Relaxed structures: MgHg3RhNi

Hydrostatic pressure was applied to MgHg3RhNi. The atoms and the lattice relaxed at each pressure.

MgHg3RhNi (C2/m), relaxed in r2SCAN (our DFT code):
{"group": "C2/m", "cell": {"a": 5.815, "b": 9.148, "c": 5.261, "beta": 121.12}, "sites": [["Hg", "2c", 0, 0, 0.5], ["Hg", "4e", 0.25, 0.25, 0], ["Mg", "2d", 0, 0.5, 0.5], ["Ni", "2a", 0, 0, 0], ["Rh", "2b", 0, 0.5, 0]]}

MgHg3RhNi (C2/m), relaxed in BLYP (VASP):
{"group": "C2/m", "cell": {"a": 6.017, "b": 9.557, "c": 5.417, "beta": 121.04}, "sites": [["Hg", "2c", 0, 0, 0.5], ["Hg", "4e", 0.25, 0.25, 0], ["Mg", "2d", 0, 0.5, 0.5], ["Ni", "2a", 0, 0, 0], ["Rh", "2b", 0, 0.5, 0]]}

MgHg3RhNi (C2/m), relaxed in mBEEF (VASP):
{"group": "C2/m", "cell": {"a": 5.764, "b": 9.16, "c": 5.254, "beta": 121.0}, "sites": [["Hg", "2c", 0, 0, 0.5], ["Hg", "4e", 0.25, 0.25, 0], ["Mg", "2d", 0, 0.5, 0.5], ["Ni", "2a", 0, 0, 0], ["Rh", "2b", 0, 0.5, 0]]}

MgHg3RhNi (C2/m), relaxed in r2SCAN+rVV10 (our DFT code):
{"group": "C2/m", "cell": {"a": 5.799, "b": 9.09, "c": 5.23, "beta": 121.22}, "sites": [["Hg", "2c", 0, 0, 0.5], ["Hg", "4e", 0.25, 0.25, 0], ["Mg", "2d", 0, 0.5, 0.5], ["Ni", "2a", 0, 0, 0], ["Rh", "2b", 0, 0.5, 0]]}

MgHg3RhNi (C2/m), relaxed in HSE06 (our DFT code):
{"group": "C2/m", "cell": {"a": 5.853, "b": 9.153, "c": 5.259, "beta": 121.35}, "sites": [["Hg", "2c", 0, 0, 0.5], ["Hg", "4e", 0.25, 0.25, 0], ["Mg", "2d", 0, 0.5, 0.5], ["Ni", "2a", 0, 0, 0], ["Rh", "2b", 0, 0.5, 0]]}

MgHg3RhNi (C2/m), relaxed in optB88-vdW (CP2K):
{"group": "C2/m", "cell": {"a": 5.93, "b": 9.308, "c": 5.347, "beta": 121.41}, "sites": [["Hg", "2c", 0, 0, 0.5], ["Hg", "4e", 0.25, 0.25, 0], ["Mg", "2d", 0, 0.5, 0.5], ["Ni", "2a", 0, 0, 0], ["Rh", "2b", 0, 0.5, 0]]}

MgHg3RhNi (C2/m), at 4 GPa, relaxed in r2SCAN (our DFT code):
{"group": "C2/m", "cell": {"a": 5.766, "b": 9.029, "c": 5.178, "beta": 121.32}, "sites": [["Hg", "2c", 0, 0, 0.5], ["Hg", "4e", 0.25, 0.25, 0], ["Mg", "2d", 0, 0.5, 0.5], ["Ni", "2a", 0, 0, 0], ["Rh", "2b", 0, 0.5, 0]]}

MgHg3RhNi (C2/m), at 4 GPa, relaxed in PBEsol (our DFT code):
{"group": "C2/m", "cell": {"a": 5.727, "b": 8.959, "c": 5.164, "beta": 121.36}, "sites": [["Hg", "2c", 0, 0, 0.5], ["Hg", "4e", 0.25, 0.25, 0], ["Mg", "2d", 0, 0.5, 0.5], ["Ni", "2a", 0, 0, 0], ["Rh", "2b", 0, 0.5, 0]]}

MgHg3RhNi (C2/m), at 4 GPa, relaxed in r2SCAN+rVV10 (our DFT code):
{"group": "C2/m", "cell": {"a": 5.752, "b": 8.978, "c": 5.153, "beta": 121.41}, "sites": [["Hg", "2c", 0, 0, 0.5], ["Hg", "4e", 0.25, 0.25, 0], ["Mg", "2d", 0, 0.5, 0.5], ["Ni", "2a", 0, 0, 0], ["Rh", "2b", 0, 0.5, 0]]}

MgHg3RhNi (C2/m), at 4 GPa, relaxed in HSE06 (our DFT code):
{"group": "C2/m", "cell": {"a": 5.797, "b": 9.034, "c": 5.172, "beta": 121.54}, "sites": [["Hg", "2c", 0, 0, 0.5], ["Hg", "4e", 0.25, 0.25, 0], ["Mg", "2d", 0, 0.5, 0.5], ["Ni", "2a", 0, 0, 0], ["Rh", "2b", 0, 0.5, 0]]}

MgHg3RhNi (C2/m), at 4 GPa, relaxed in optB88-vdW (CP2K):
{"group": "C2/m", "cell": {"a": 5.87, "b": 9.166, "c": 5.254, "beta": 121.59}, "sites": [["Hg", "2c", 0, 0, 0.5], ["Hg", "4e", 0.25, 0.25, 0], ["Mg", "2d", 0, 0.5, 0.5], ["Ni", "2a", 0, 0, 0], ["Rh", "2b", 0, 0.5, 0]]}

MgHg3RhNi (C2/m), at 8 GPa, relaxed in r2SCAN (our DFT code):
{"group": "C2/m", "cell": {"a": 5.726, "b": 8.929, "c": 5.11, "beta": 121.48}, "sites": [["Hg", "2c", 0, 0, 0.5], ["Hg", "4e", 0.25, 0.25, 0], ["Mg", "2d", 0, 0.5, 0.5], ["Ni", "2a", 0, 0, 0], ["Rh", "2b", 0, 0.5, 0]]}

MgHg3RhNi (C2/m), at 8 GPa, relaxed in PBEsol (our DFT code):
{"group": "C2/m", "cell": {"a": 5.689, "b": 8.864, "c": 5.098, "beta": 121.52}, "sites": [["Hg", "2c", 0, 0, 0.5], ["Hg", "4e", 0.25, 0.25, 0], ["Mg", "2d", 0, 0.5, 0.5], ["Ni", "2a", 0, 0, 0], ["Rh", "2b", 0, 0.5, 0]]}

MgHg3RhNi (C2/m), at 8 GPa, relaxed in r2SCAN+rVV10 (our DFT code):
{"group": "C2/m", "cell": {"a": 5.713, "b": 8.883, "c": 5.089, "beta": 121.56}, "sites": [["Hg", "2c", 0, 0, 0.5], ["Hg", "4e", 0.25, 0.25, 0], ["Mg", "2d", 0, 0.5, 0.5], ["Ni", "2a", 0, 0, 0], ["Rh", "2b", 0, 0.5, 0]]}

MgHg3RhNi (C2/m), at 8 GPa, relaxed in HSE06 (our DFT code):
{"group": "C2/m", "cell": {"a": 5.752, "b": 8.935, "c": 5.101, "beta": 121.68}, "sites": [["Hg", "2c", 0, 0, 0.5], ["Hg", "4e", 0.25, 0.25, 0], ["Mg", "2d", 0, 0.5, 0.5], ["Ni", "2a", 0, 0, 0], ["Rh", "2b", 0, 0.5, 0]]}

MgHg3RhNi (C2/m), at 8 GPa, relaxed in optB88-vdW (CP2K):
{"group": "C2/m", "cell": {"a": 5.822, "b": 9.053, "c": 5.179, "beta": 121.75}, "sites": [["Hg", "2c", 0, 0, 0.5], ["Hg", "4e", 0.25, 0.25, 0], ["Mg", "2d", 0, 0.5, 0.5], ["Ni", "2a", 0, 0, 0], ["Rh", "2b", 0, 0.5, 0]]}

MgHg3RhNi (C2/m), at 12 GPa, relaxed in r2SCAN (our DFT code):
{"group": "C2/m", "cell": {"a": 5.692, "b": 8.842, "c": 5.053, "beta": 121.63}, "sites": [["Hg", "2c", 0, 0, 0.5], ["Hg", "4e", 0.25, 0.25, 0], ["Mg", "2d", 0, 0.5, 0.5], ["Ni", "2a", 0, 0, 0], ["Rh", "2b", 0, 0.5, 0]]}

MgHg3RhNi (C2/m), at 12 GPa, relaxed in PBEsol (our DFT code):
{"group": "C2/m", "cell": {"a": 5.656, "b": 8.781, "c": 5.041, "beta": 121.66}, "sites": [["Hg", "2c", 0, 0, 0.5], ["Hg", "4e", 0.25, 0.25, 0], ["Mg", "2d", 0, 0.5, 0.5], ["Ni", "2a", 0, 0, 0], ["Rh", "2b", 0, 0.5, 0]]}

MgHg3RhNi (C2/m), at 12 GPa, relaxed in BLYP (VASP):
{"group": "C2/m", "cell": {"a": 5.845, "b": 9.114, "c": 5.157, "beta": 121.72}, "sites": [["Hg", "2c", 0, 0, 0.5], ["Hg", "4e", 0.25, 0.25, 0], ["Mg", "2d", 0, 0.5, 0.5], ["Ni", "2a", 0, 0, 0], ["Rh", "2b", 0, 0.5, 0]]}

MgHg3RhNi (C2/m), at 12 GPa, relaxed in mBEEF (VASP):
{"group": "C2/m", "cell": {"a": 5.644, "b": 8.84, "c": 5.054, "beta": 121.56}, "sites": [["Hg", "2c", 0, 0, 0.5], ["Hg", "4e", 0.25, 0.25, 0], ["Mg", "2d", 0, 0.5, 0.5], ["Ni", "2a", 0, 0, 0], ["Rh", "2b", 0, 0.5, 0]]}

MgHg3RhNi (C2/m), at 12 GPa, relaxed in r2SCAN+rVV10 (our DFT code):
{"group": "C2/m", "cell": {"a": 5.679, "b": 8.802, "c": 5.034, "beta": 121.69}, "sites": [["Hg", "2c", 0, 0, 0.5], ["Hg", "4e", 0.25, 0.25, 0], ["Mg", "2d", 0, 0.5, 0.5], ["Ni", "2a", 0, 0, 0], ["Rh", "2b", 0, 0.5, 0]]}

MgHg3RhNi (C2/m), at 12 GPa, relaxed in HSE06 (our DFT code):
{"group": "C2/m", "cell": {"a": 5.713, "b": 8.85, "c": 5.042, "beta": 121.8}, "sites": [["Hg", "2c", 0, 0, 0.5], ["Hg", "4e", 0.25, 0.25, 0], ["Mg", "2d", 0, 0.5, 0.5], ["Ni", "2a", 0, 0, 0], ["Rh", "2b", 0, 0.5, 0]]}

MgHg3RhNi (C2/m), at 12 GPa, relaxed in optB88-vdW (CP2K):
{"group": "C2/m", "cell": {"a": 5.782, "b": 8.958, "c": 5.116, "beta": 121.89}, "sites": [["Hg", "2c", 0, 0, 0.5], ["Hg", "4e", 0.25, 0.25, 0], ["Mg", "2d", 0, 0.5, 0.5], ["Ni", "2a", 0, 0, 0], ["Rh", "2b", 0, 0.5, 0]]}
